Relaxed structures: P-3m1 SnSe2(0001) on P4mm BaTiO3(100)

6 cells of SnSe2(0001) on 5 of BaTiO3(100), with [11-20] along [010]; the film is strained by +3.7% and +1.3% in the plane and −2.2% along its normal. The learned potential PET-MAD placed the film on the substrate, for up to three pairs of terminations. DFT then relaxed up to 6 Å on each side of the interface, with the rest of the substrate held and the rest of the film rigid, and the same atoms of each slab alone.

The strained slab of P-3m1 SnSe2(0001) alone (48 Se and 24 Sn atoms), relaxed in r2SCAN+rVV10:
72
Lattice="3.9762 0 0 0 20.1895 0 0 0 34.56" pbc="T T F"
Se 1.903 2.979 6.656
Se 3.889 6.345 6.655
Se 1.902 9.71 6.657
Se 3.889 13.075 6.656
Se 1.902 16.439 6.657
Se 3.89 19.803 6.656
Sn 3.891 1.849 8.191
Sn 1.903 5.215 8.19
Sn 3.892 8.581 8.19
Sn 1.902 11.946 8.191
Sn 3.892 15.309 8.192
Sn 1.903 18.673 8.191
Se 1.899 0.723 9.732
Se 3.889 4.087 9.733
Se 1.902 7.453 9.733
Se 3.889 10.819 9.733
Se 1.9 14.182 9.734
Se 3.889 17.547 9.735
Se 1.896 2.957 12.693
Se 3.884 6.322 12.693
Se 1.896 9.687 12.693
Se 3.884 13.052 12.693
Se 1.896 16.416 12.693
Se 3.884 19.781 12.693
Sn 3.881 1.83 14.238
Sn 1.893 5.194 14.238
Sn 3.881 8.559 14.238
Sn 1.893 11.924 14.238
Sn 3.881 15.289 14.238
Sn 1.893 18.654 14.238
Se 1.893 0.699 15.779
Se 3.882 4.064 15.779
Se 1.893 7.429 15.779
Se 3.882 10.794 15.779
Se 1.893 14.159 15.779
Se 3.882 17.524 15.779
Se 1.896 2.957 18.779
Se 3.884 6.322 18.779
Se 1.896 9.687 18.779
Se 3.884 13.052 18.779
Se 1.896 16.416 18.779
Se 3.884 19.781 18.779
Sn 3.881 1.83 20.323
Sn 1.893 5.194 20.323
Sn 3.881 8.559 20.323
Sn 1.893 11.924 20.323
Sn 3.881 15.289 20.323
Sn 1.893 18.654 20.323
Se 1.893 0.699 21.865
Se 3.882 4.064 21.865
Se 1.893 7.429 21.865
Se 3.882 10.794 21.865
Se 1.893 14.159 21.865
Se 3.882 17.524 21.865
Se 1.897 2.932 24.827
Se 3.885 6.297 24.827
Se 1.897 9.662 24.827
Se 3.885 13.027 24.827
Se 1.897 16.392 24.827
Se 3.885 19.757 24.827
Sn 3.885 1.806 26.371
Sn 1.897 5.171 26.371
Sn 3.885 8.535 26.371
Sn 1.897 11.9 26.371
Sn 3.885 15.265 26.371
Sn 1.897 18.63 26.371
Se 1.897 0.678 27.905
Se 3.885 4.043 27.905
Se 1.897 7.408 27.905
Se 3.885 10.773 27.905
Se 1.897 14.138 27.905
Se 3.885 17.503 27.905

The interface (25 Ba, 75 O, 48 Se, 24 Sn and 25 Ti atoms), relaxed in r2SCAN+rVV10:
197
Lattice="3.9762 0 0 0 20.1895 0 0 0 56" pbc="T T F"
O 1.981 1.968 7.028
O 1.981 6.006 7.028
O 1.981 10.044 7.028
O 1.981 14.082 7.028
O 1.981 18.119 7.028
Ba 0.01 0.02 7.073
Ba 0.01 4.058 7.073
Ba 0.01 8.096 7.073
Ba 0.01 12.134 7.073
Ba 0.01 16.172 7.073
O 3.968 1.98 8.938
Ti 2.004 2.074 8.921
O 1.986 3.969 8.931
O 3.968 6.018 8.938
Ti 2.004 6.112 8.921
O 1.986 8.007 8.931
O 3.968 10.056 8.938
Ti 2.004 10.15 8.921
O 1.986 12.045 8.931
O 3.968 14.093 8.938
Ti 2.004 14.188 8.921
O 1.986 16.083 8.931
O 3.968 18.131 8.938
Ti 2.004 18.226 8.921
O 1.986 20.12 8.931
Ba 0.004 0.014 10.978
O 1.986 1.972 10.968
Ba 0.004 4.052 10.978
O 1.986 6.01 10.968
Ba 0.004 8.089 10.978
O 1.986 10.048 10.968
Ba 0.004 12.127 10.978
O 1.986 14.086 10.968
Ba 0.004 16.165 10.978
O 1.986 18.124 10.968
O 0 1.974 12.938
Ti 1.988 2.087 12.938
O 1.988 3.953 12.938
O 0 6.012 12.938
Ti 1.988 6.125 12.938
O 1.988 7.991 12.938
O 0 10.05 12.938
Ti 1.988 10.163 12.938
O 1.988 12.029 12.938
O 0 14.088 12.938
Ti 1.988 14.201 12.938
O 1.988 16.067 12.938
O 0 18.126 12.938
Ti 1.988 18.239 12.938
O 1.988 20.105 12.938
Ba 0 0.013 14.926
O 1.988 1.974 14.926
Ba 0 4.051 14.926
O 1.988 6.012 14.926
Ba 0 8.088 14.926
O 1.988 10.05 14.926
Ba 0 12.126 14.926
O 1.988 14.088 14.926
Ba 0 16.164 14.926
O 1.988 18.126 14.926
O 0 1.974 16.914
Ti 1.988 2.087 16.914
O 1.988 3.953 16.914
O 0 6.012 16.914
Ti 1.988 6.125 16.914
O 1.988 7.991 16.914
O 0 10.05 16.914
Ti 1.988 10.163 16.914
O 1.988 12.029 16.914
O 0 14.088 16.914
Ti 1.988 14.201 16.914
O 1.988 16.067 16.914
O 0 18.126 16.914
Ti 1.988 18.239 16.914
O 1.988 20.105 16.914
Ba 0 0.013 18.903
O 1.988 1.974 18.903
Ba 0 4.051 18.903
O 1.988 6.012 18.903
Ba 0 8.088 18.903
O 1.988 10.05 18.903
Ba 0 12.126 18.903
O 1.988 14.088 18.903
Ba 0 16.164 18.903
O 1.988 18.126 18.903
O 3.943 1.966 20.883
Ti 2.023 2.106 20.871
O 1.977 3.937 20.879
O 3.951 6.007 20.879
Ti 2.045 6.143 20.873
O 1.989 7.98 20.88
O 0.026 10.047 20.883
Ti 1.923 10.177 20.874
O 1.981 12.018 20.888
O 3.937 14.083 20.89
Ti 2.052 14.212 20.872
O 1.972 16.051 20.892
O 3.935 18.115 20.891
Ti 2.046 18.249 20.871
O 1.971 20.083 20.887
Ba 3.964 0.02 22.943
O 1.953 1.974 22.873
Ba 0.014 4.054 22.938
O 2.009 6.001 22.867
Ba 3.971 8.078 22.944
O 1.972 10.029 22.873
O 1.991 14.075 22.889
O 1.988 18.121 22.894
Ba 0 12.114 22.961
Ba 3.973 16.164 22.968
O 3.875 1.94 24.845
Ti 2.059 2.115 24.761
O 1.989 3.912 24.844
O 0.096 5.976 24.836
Ti 1.914 6.132 24.768
O 1.999 7.927 24.849
O 3.885 10.005 24.848
Ti 2.057 10.155 24.763
O 1.967 11.948 24.847
Ti 1.919 14.209 24.763
Ti 1.903 18.276 24.767
O 1.969 20.07 24.838
O 0.08 14.044 24.89
O 2.038 15.998 24.853
O 0.079 18.089 24.896
Se 2.828 5.866 27.571
Se 1.06 9.342 27.592
Se 1.053 2.388 27.68
Se 2.937 12.693 27.75
Se 2.93 19.209 27.817
Se 0.917 15.95 27.867
Sn 0.991 4.719 29.128
Sn 2.897 8.146 29.118
Sn 0.998 11.512 29.243
Sn 2.944 1.31 29.269
Sn 2.926 14.831 29.402
Sn 0.945 18.161 29.402
Se 0.881 7.005 30.626
Se 3.011 3.654 30.685
Se 2.994 10.328 30.74
Se 0.932 0.288 30.861
Se 0.95 13.666 30.913
Se 2.926 17.072 30.962
Se 0.929 2.492 33.786
Se 2.917 5.857 33.786
Se 0.929 9.222 33.786
Se 2.917 12.587 33.786
Se 0.929 15.952 33.786
Se 2.917 19.317 33.786
Sn 2.914 1.365 35.331
Sn 0.925 4.73 35.331
Sn 2.914 8.095 35.331
Sn 0.925 11.46 35.331
Sn 2.914 14.825 35.331
Sn 0.925 18.19 35.331
Se 0.926 0.235 36.873
Se 2.915 3.6 36.873
Se 0.926 6.965 36.873
Se 2.915 10.329 36.873
Se 0.926 13.694 36.873
Se 2.915 17.059 36.873
Se 0.929 2.492 39.872
Se 2.917 5.857 39.872
Se 0.929 9.222 39.872
Se 2.917 12.587 39.872
Se 0.929 15.952 39.872
Se 2.917 19.317 39.872
Sn 2.914 1.365 41.417
Sn 0.925 4.73 41.417
Sn 2.914 8.095 41.417
Sn 0.925 11.46 41.417
Sn 2.914 14.825 41.417
Sn 0.925 18.19 41.417
Se 0.926 0.235 42.958
Se 2.915 3.6 42.958
Se 0.926 6.965 42.958
Se 2.915 10.329 42.958
Se 0.926 13.694 42.958
Se 2.915 17.059 42.958
Se 0.93 2.468 45.921
Se 2.918 5.833 45.921
Se 0.93 9.198 45.921
Se 2.918 12.563 45.921
Se 0.93 15.928 45.921
Se 2.918 19.292 45.921
Sn 2.918 1.341 47.465
Sn 0.93 4.706 47.465
Sn 2.918 8.071 47.465
Sn 0.93 11.436 47.465
Sn 2.918 14.801 47.465
Sn 0.93 18.166 47.465
Se 0.929 0.214 48.999
Se 2.917 3.579 48.999
Se 0.929 6.943 48.999
Se 2.917 10.308 48.999
Se 0.929 13.673 48.999
Se 2.917 17.038 48.999
